Relaxed crystal structures

Cs3ReO5 (Cmcm), relaxed in r2SCAN:
{"group": "Cmcm", "cell": {"a": 9.739, "b": 8.765, "c": 9.136}, "sites": [["Cs", "4c", 0, 0.1987, 0.25], ["Cs", "8e", 0.2684, 0, 0], ["Re", "4c", 0, 0.7442, 0.25], ["O", "4c", 0, 0.5396, 0.25], ["O", "8f", 0, 0.1587, 0.5772], ["O", "8g", 0.1901, 0.7498, 0.25]]}

LiReO4 (P3121), relaxed in r2SCAN:
{"group": "P3_121", "cell": {"a": 5.43, "c": 11.947}, "sites": [["Li", "3a", 0.4489, 0, "1/3"], ["Re", "3b", 0.4397, 0, "5/6"], ["O", "6c", 0.4314, 0.3204, 0.3906], ["O", "6c", 0.3959, 0.2775, 0.8786]]}

LiReO4 (P63mc), relaxed in r2SCAN:
{"group": "P6_3mc", "cell": {"a": 5.968, "c": 9.733}, "sites": [["Re", "2b", "1/3", "2/3", 0], ["Li", "2b", "1/3", "2/3", 0.3752], ["O", "2b", "1/3", "2/3", 0.1772], ["O", "6c", 0.4906, 0.5094, 0.9411]]}

NaReO4 (P3121), relaxed in r2SCAN:
{"group": "P3_121", "cell": {"a": 5.875, "c": 12.845}, "sites": [["Na", "3a", 0.433, 0, "1/3"], ["Re", "3b", 0.4133, 0, "5/6"], ["O", "6c", 0.462, 0.3705, 0.3966], ["O", "6c", 0.375, 0.2616, 0.8706]]}

KReO4 (Cmcm), relaxed in r2SCAN:
{"group": "Cmcm", "cell": {"a": 6.41, "b": 8.284, "c": 8.484}, "sites": [["K", "4a", 0, 0, 0], ["Re", "4c", 0, 0.4342, 0.25], ["O", "8f", 0, 0.317, 0.0819], ["O", "8g", 0.2244, 0.5512, 0.25]]}
